Relaxed structures from a DFT study of Ga on Si's site next to interstitial H in SiGe (F-43m); an ordered alloy

They can include metastable forms, forms that only their symmetry keeps from distorting, and reference structures, such as a clean host or a free molecule. Many lattices were held, and may come from another functional. Learned potentials proposed many of the starting structures, and made any amorphous part.

A supercell with the defect (1 Ga, 108 Ge, 1 H and 107 Si atoms), relaxed in r2SCAN:
217
Lattice="-0.0001 0 -16.6403 16.6402 0 0.0001 0 -16.6402 0" pbc="T T T"
Si 1.385 -15.257 -15.258
Si 6.935 -15.254 -15.255
Si 12.479 -15.254 -15.255
Si 4.165 -12.509 -15.282
Si 9.705 -12.48 -15.254
Si 15.251 -12.481 -15.256
Si 1.384 -9.709 -15.263
Si 6.933 -9.707 -15.256
Si 12.477 -9.708 -15.256
Si 4.16 -6.934 -15.261
Si 9.714 -6.933 -15.263
Si 15.242 -6.93 -15.265
Si 1.387 -4.158 -15.254
Si 6.935 -4.158 -15.256
Si 12.48 -4.16 -15.255
Si 4.161 -1.377 -15.264
Si 9.708 -1.386 -15.254
Si 15.253 -1.388 -15.255
Ge 8.323 -16.638 -13.869
Ge 5.549 -13.87 -13.867
Ge 11.092 -13.867 -13.869
Ge 16.635 -13.875 -13.872
Ge 2.763 -11.143 -13.916
Ge 8.32 -11.092 -13.865
Ge 13.863 -11.095 -13.87
Ge 5.547 -8.316 -13.87
Ge 11.093 -8.321 -13.869
Ge 16.621 -8.323 -13.886
Ge 2.789 -5.538 -13.87
Ge 8.33 -5.55 -13.88
Ge 13.866 -5.546 -13.865
Ge 0.002 -2.773 -13.865
Ge 5.547 -2.758 -13.882
Ge 11.095 -2.775 -13.869
Ge 2.773 -0.001 -13.87
Ge 13.865 -0.003 -13.869
Si 4.171 -9.782 -12.554
Si 4.16 -15.256 -12.482
Si 9.707 -15.252 -12.482
Si 15.25 -15.257 -12.482
Si 1.38 -12.495 -12.487
Si 6.934 -12.479 -12.479
Si 12.477 -12.481 -12.482
Si 9.705 -9.704 -12.479
Si 15.244 -9.709 -12.483
Si 1.348 -6.9 -12.519
Si 6.949 -6.928 -12.492
Si 12.477 -6.933 -12.482
Si 9.707 -4.159 -12.482
Si 15.253 -4.158 -12.48
Si 4.171 -4.135 -12.493
Si 1.388 -1.386 -12.479
Si 6.936 -1.383 -12.483
Si 12.478 -1.387 -12.482
Ge 2.56 -8.551 -11.306
Ge 5.61 -5.483 -11.152
Ge 11.097 -16.637 -11.094
Ge 2.773 -13.871 -11.094
Ge 8.322 -13.868 -11.092
Ge 13.853 -13.881 -11.096
Ge 5.548 -11.095 -11.086
Ge 11.092 -11.095 -11.094
Ge 16.591 -11.144 -11.104
Ge 8.32 -8.317 -11.09
Ge 13.862 -8.321 -11.094
Ge 11.092 -5.546 -11.093
Ge 16.637 -5.538 -11.078
Ge 2.776 -2.771 -11.091
Ge 13.865 -2.771 -11.092
Ge 8.345 -2.749 -11.094
Ge 5.549 -0.001 -11.093
Ge 16.637 -0.001 -11.094
H 3.569 -7.879 -10.295
Si 1.385 -15.256 -9.707
Si 6.934 -15.254 -9.707
Si 12.474 -15.256 -9.706
Si 4.159 -12.486 -9.708
Si 9.712 -12.486 -9.705
Si 15.225 -12.509 -9.702
Si 1.313 -9.782 -9.696
Si 6.945 -9.709 -9.698
Si 12.477 -9.708 -9.707
Si 9.706 -6.93 -9.705
Si 15.247 -6.934 -9.707
Si 12.478 -4.159 -9.707
Si 1.374 -4.135 -9.695
Si 6.963 -4.129 -9.722
Si 4.162 -1.385 -9.705
Si 9.72 -1.373 -9.705
Si 15.243 -1.377 -9.706
Ga 4.408 -6.665 -9.459
Ge 13.863 -16.636 -8.319
Ge 0 -13.871 -8.318
Ge 5.549 -13.869 -8.318
Ge 11.095 -13.871 -8.319
Ge 2.781 -11.095 -8.319
Ge 8.327 -11.102 -8.323
Ge 13.863 -11.095 -8.319
Ge 11.092 -8.32 -8.318
Ge 16.637 -8.316 -8.319
Ge 2.715 -5.483 -8.257
Ge 8.318 -5.544 -8.319
Ge 13.864 -5.545 -8.317
Ge 5.546 -2.778 -8.321
Ge 11.096 -2.771 -8.317
Ge 16.625 -2.758 -8.319
Ge 2.774 -0.001 -8.318
Ge 8.321 0.001 -8.318
Ge 5.618 -8.356 -8.249
Si 4.16 -15.254 -6.933
Si 9.706 -15.252 -6.932
Si 15.252 -15.253 -6.931
Si 1.387 -12.479 -6.933
Si 6.934 -12.479 -6.933
Si 12.478 -12.481 -6.932
Si 4.169 -9.709 -6.922
Si 9.707 -9.707 -6.932
Si 15.251 -9.707 -6.934
Si 1.375 -6.928 -6.918
Si 6.974 -6.942 -6.893
Si 12.479 -6.933 -6.932
Si 9.707 -4.159 -6.934
Si 15.251 -4.158 -6.932
Si 4.145 -4.129 -6.904
Si 1.384 -1.383 -6.93
Si 6.932 -1.388 -6.935
Si 12.481 -1.385 -6.932
Ge -0.002 -16.638 -5.544
Ge 2.775 -13.868 -5.545
Ge 8.321 -13.866 -5.546
Ge 13.866 -13.867 -5.546
Ge 0.002 -11.092 -5.547
Ge 5.544 -11.102 -5.54
Ge 11.094 -11.096 -5.546
Ge 2.776 -8.317 -5.547
Ge 8.354 -8.319 -5.513
Ge 13.865 -8.321 -5.545
Ge 5.548 -5.544 -5.549
Ge 11.096 -5.544 -5.544
Ge 16.628 -5.55 -5.537
Ge 8.32 -2.773 -5.547
Ge 13.867 -2.771 -5.544
Ge 2.773 -2.749 -5.522
Ge 5.549 0.001 -5.546
Ge 11.093 0 -5.546
Si 1.385 -15.252 -4.16
Si 6.935 -15.252 -4.161
Si 12.479 -15.253 -4.16
Si 4.161 -12.486 -4.155
Si 9.706 -12.48 -4.161
Si 15.253 -12.48 -4.162
Si 1.388 -9.704 -4.162
Si 6.935 -9.707 -4.16
Si 12.479 -9.708 -4.16
Si 4.162 -6.93 -4.161
Si 15.245 -6.933 -4.153
Si 1.385 -4.159 -4.16
Si 6.933 -4.159 -4.16
Si 12.481 -4.157 -4.159
Si 9.706 -1.386 -4.161
Si 15.254 -1.386 -4.159
Si 9.727 -6.929 -4.14
Si 4.162 -1.373 -4.147
Ge 2.773 -16.637 -2.77
Ge 5.548 -13.87 -2.772
Ge 11.093 -13.868 -2.774
Ge 16.638 -13.867 -2.775
Ge 2.773 -11.095 -2.775
Ge 8.321 -11.096 -2.773
Ge 13.866 -11.096 -2.776
Ge 5.549 -8.32 -2.775
Ge 11.103 -8.321 -2.764
Ge 16.638 -8.321 -2.774
Ge 2.774 -5.546 -2.775
Ge 8.323 -5.544 -2.771
Ge 13.864 -5.546 -2.769
Ge -0.001 -2.775 -2.772
Ge 5.55 -2.771 -2.771
Ge 11.094 -2.772 -2.773
Ge 8.321 0 -2.774
Ge 13.866 -0.001 -2.774
Si 4.161 -15.256 -1.392
Si 9.706 -15.253 -1.388
Si 15.252 -15.254 -1.388
Si 1.385 -12.481 -1.39
Si 6.935 -12.481 -1.389
Si 12.478 -12.481 -1.388
Si 4.16 -9.707 -1.39
Si 9.707 -9.708 -1.388
Si 15.251 -9.708 -1.39
Si 1.386 -6.933 -1.39
Si 6.935 -6.933 -1.388
Si 12.483 -6.932 -1.384
Si 4.16 -4.159 -1.388
Si 9.708 -4.157 -1.386
Si 15.253 -4.16 -1.386
Si 1.385 -1.387 -1.389
Si 6.935 -1.385 -1.386
Si 12.48 -1.386 -1.387
Ge 5.548 -16.636 -0.004
Ge 2.771 -13.881 -0.014
Ge 8.321 -13.867 -0.001
Ge 13.865 -13.869 -0.002
Ge 5.548 -11.095 -0.004
Ge 11.091 -11.096 -0.001
Ge 16.637 -11.095 -0.003
Ge 2.773 -8.321 -0.004
Ge 8.322 -8.321 -0.002
Ge 13.864 -8.323 -0.003
Ge 0.002 -5.546 -0.001
Ge 5.55 -5.545 -0.003
Ge 11.098 -5.546 -0.003
Ge 2.776 -2.771 -0.002
Ge 8.323 -2.771 0
Ge 13.867 -2.774 0
Ge 11.093 -0.001 -0.001
Ge 16.638 -0.003 -0.002

A supercell with the defect (1 Ga, 108 Ge and 107 Si atoms, charge -1), relaxed in r2SCAN:
216
Lattice="-0.0001 0 -16.6403 16.6402 0 0.0001 0 -16.6402 0" pbc="T T T"
Ge 16.634 -16.634 -16.631
Ge 2.781 -2.781 -16.633
Si 6.929 -15.257 -15.258
Si 12.481 -15.252 -15.253
Si 1.368 -15.25 -15.251
Si 4.156 -12.484 -15.258
Si 9.706 -12.48 -15.254
Si 15.252 -12.481 -15.253
Si 1.386 -9.706 -15.255
Si 6.932 -9.707 -15.254
Si 12.48 -9.706 -15.254
Si 4.16 -6.931 -15.254
Si 9.707 -6.932 -15.254
Si 15.257 -6.929 -15.258
Si 1.404 -4.162 -15.252
Si 6.931 -4.16 -15.254
Si 12.484 -4.156 -15.258
Si 4.162 -1.404 -15.252
Si 9.706 -1.386 -15.255
Si 15.249 -1.368 -15.251
Ge 0.005 -13.86 -13.859
Ge 5.545 -13.869 -13.869
Ge 11.094 -13.868 -13.867
Ge 2.774 -11.095 -13.867
Ge 8.319 -11.095 -13.867
Ge 13.868 -11.094 -13.867
Ge 0 -8.319 -13.867
Ge 5.546 -8.32 -13.868
Ge 11.095 -8.319 -13.867
Ge 2.768 -5.553 -13.86
Ge 8.32 -5.546 -13.868
Ge 13.869 -5.545 -13.869
Ge 0.001 -2.772 -13.876
Ge 5.553 -2.768 -13.86
Ge 11.095 -2.774 -13.867
Ge 2.772 -0.001 -13.876
Ge 8.319 0 -13.867
Ge 13.859 -0.005 -13.859
Si 4.156 -15.257 -12.485
Si 9.706 -15.253 -12.481
Si 15.252 -15.252 -12.481
Si 1.385 -12.474 -12.474
Si 6.931 -12.481 -12.482
Si 12.48 -12.48 -12.48
Si 4.16 -9.707 -12.481
Si 9.706 -9.706 -12.481
Si 15.253 -9.706 -12.481
Si 1.388 -6.939 -12.475
Si 6.932 -6.932 -12.481
Si 12.481 -6.931 -12.482
Si 4.16 -4.16 -12.483
Si 9.707 -4.16 -12.481
Si 15.257 -4.156 -12.485
Si 1.386 -1.386 -12.487
Si 6.938 -1.388 -12.475
Si 12.473 -1.385 -12.474
Ge 2.774 -13.868 -11.094
Ge 8.32 -13.867 -11.094
Ge 13.868 -13.868 -11.092
Ge 0 -11.091 -11.09
Ge 5.547 -11.095 -11.094
Ge 11.094 -11.094 -11.093
Ge 2.773 -8.323 -11.09
Ge 8.32 -8.32 -11.094
Ge 13.867 -8.32 -11.094
Ge 0 -5.546 -11.095
Ge 5.546 -5.546 -11.094
Ge 11.094 -5.547 -11.094
Ge 2.772 -2.772 -11.097
Ge 8.323 -2.773 -11.09
Ge 13.868 -2.774 -11.094
Ge 0.001 -0.002 -11.096
Ge 5.546 0 -11.095
Ge 11.091 0 -11.09
Si 1.387 -15.254 -9.707
Si 6.933 -15.253 -9.708
Si 12.481 -15.254 -9.706
Si 4.16 -12.48 -9.708
Si 9.707 -12.481 -9.707
Si 15.254 -12.481 -9.706
Si 1.387 -9.706 -9.707
Si 6.933 -9.706 -9.707
Si 12.481 -9.707 -9.707
Si 4.16 -6.932 -9.707
Si 9.706 -6.933 -9.707
Si 15.253 -6.933 -9.708
Si 1.386 -4.159 -9.707
Si 6.932 -4.16 -9.707
Si 12.48 -4.16 -9.708
Si 4.159 -1.386 -9.707
Si 9.706 -1.387 -9.707
Si 15.254 -1.387 -9.707
Ge 0.001 -13.869 -8.317
Ge 5.547 -13.868 -8.32
Ge 11.096 -13.868 -8.318
Ge 2.774 -11.09 -8.323
Ge 8.32 -11.094 -8.319
Ge 13.868 -11.096 -8.318
Ge 0 -8.324 -8.323
Ge 5.547 -8.319 -8.319
Ge 11.094 -8.32 -8.319
Ge 2.774 -5.546 -8.319
Ge 8.319 -5.547 -8.319
Ge 13.868 -5.547 -8.32
Ge 0.001 -2.773 -8.316
Ge 5.546 -2.774 -8.319
Ge 11.09 -2.774 -8.323
Ge 2.773 -0.002 -8.316
Ge 8.324 0 -8.323
Ge 13.869 -0.001 -8.317
Si 4.161 -15.252 -6.932
Si 9.708 -15.254 -6.933
Si 15.258 -15.258 -6.928
Si 1.389 -12.474 -6.939
Si 6.933 -12.48 -6.933
Si 12.482 -12.482 -6.932
Si 4.16 -9.706 -6.933
Si 9.707 -9.707 -6.933
Si 15.254 -9.708 -6.933
Si 1.385 -6.939 -6.94
Si 6.931 -6.932 -6.932
Si 12.48 -6.933 -6.933
Si 4.156 -4.156 -6.93
Si 9.706 -4.16 -6.933
Si 15.252 -4.161 -6.932
Si 1.386 -1.387 -6.929
Si 6.939 -1.385 -6.94
Si 12.474 -1.389 -6.939
Ge 2.769 -13.86 -5.553
Ge 0.005 -5.555 -5.554
Ge 13.86 -2.769 -5.553
Ge 5.555 -0.005 -5.554
Ge 8.322 -13.868 -5.546
Ge 13.87 -13.87 -5.544
Ge 0.001 -11.097 -5.545
Ge 5.547 -11.094 -5.546
Ge 11.096 -11.096 -5.546
Ge 2.774 -8.319 -5.545
Ge 8.32 -8.32 -5.546
Ge 13.868 -8.322 -5.546
Ge 5.545 -5.545 -5.544
Ge 11.094 -5.547 -5.546
Ge 2.772 -2.772 -5.537
Ge 8.319 -2.774 -5.545
Ge 0.003 -0.003 -5.536
Ge 11.096 -0.001 -5.545
Si 1.406 -15.252 -4.162
Si 6.932 -15.252 -4.161
Si 12.485 -15.258 -4.155
Si 4.161 -12.481 -4.161
Si 9.708 -12.481 -4.16
Si 15.258 -12.486 -4.155
Si 1.387 -9.707 -4.159
Si 6.933 -9.706 -4.16
Si 12.481 -9.708 -4.16
Si 4.156 -6.929 -4.157
Si 9.706 -6.933 -4.16
Si 15.252 -6.933 -4.161
Si 1.368 -4.163 -4.164
Si 6.929 -4.156 -4.156
Si 12.481 -4.161 -4.161
Si 4.163 -1.368 -4.164
Si 9.707 -1.387 -4.159
Si 15.251 -1.406 -4.162
Ge 2.782 -16.634 -2.78
Ge 0.003 -13.878 -2.771
Ge 5.555 -13.859 -2.769
Ge 11.097 -13.869 -2.773
Ge 2.773 -11.097 -2.772
Ge 8.324 -11.091 -2.773
Ge 13.869 -11.096 -2.773
Ge 0.002 -8.318 -2.772
Ge 5.546 -8.319 -2.774
Ge 11.091 -8.324 -2.773
Ge 13.86 -5.555 -2.768
Ge 2.772 -5.538 -2.772
Ge 8.319 -5.546 -2.774
Ge 5.538 -2.772 -2.772
Ge 11.097 -2.773 -2.772
Ge 16.633 -2.782 -2.78
Ge 8.318 -0.001 -2.772
Ge 13.878 -0.003 -2.771
Si 9.707 -15.254 -1.387
Si 15.252 -15.252 -1.368
Si 4.163 -15.25 -1.406
Si 1.387 -12.485 -1.387
Si 6.939 -12.474 -1.388
Si 12.474 -12.474 -1.385
Si 4.159 -9.706 -1.387
Si 9.706 -9.706 -1.387
Si 15.254 -9.707 -1.386
Si 1.386 -6.927 -1.387
Si 6.938 -6.938 -1.385
Si 12.474 -6.939 -1.388
Si 4.162 -4.162 -1.369
Si 9.706 -4.159 -1.387
Si 15.249 -4.163 -1.406
Ga 1.385 -1.385 -1.388
Si 6.927 -1.386 -1.387
Si 12.485 -1.387 -1.387
Ge 2.772 -13.877 -0.001
Ge 8.319 -13.868 0.001
Ge 13.86 -13.86 -0.004
Ge 0.002 -11.097 0
Ge 5.546 -11.095 0.001
Ge 11.09 -11.09 0.001
Ge 2.772 -8.317 -0.001
Ge 8.323 -8.323 0
Ge 13.868 -8.319 0.001
Ge 5.553 -5.553 -0.005
Ge 0.001 -5.538 -0.002
Ge 11.095 -5.546 0.001
Ge 8.317 -2.772 -0.001
Ge 13.877 -2.772 -0.001
Ge 5.538 -0.001 -0.001
Ge 11.097 -0.002 0
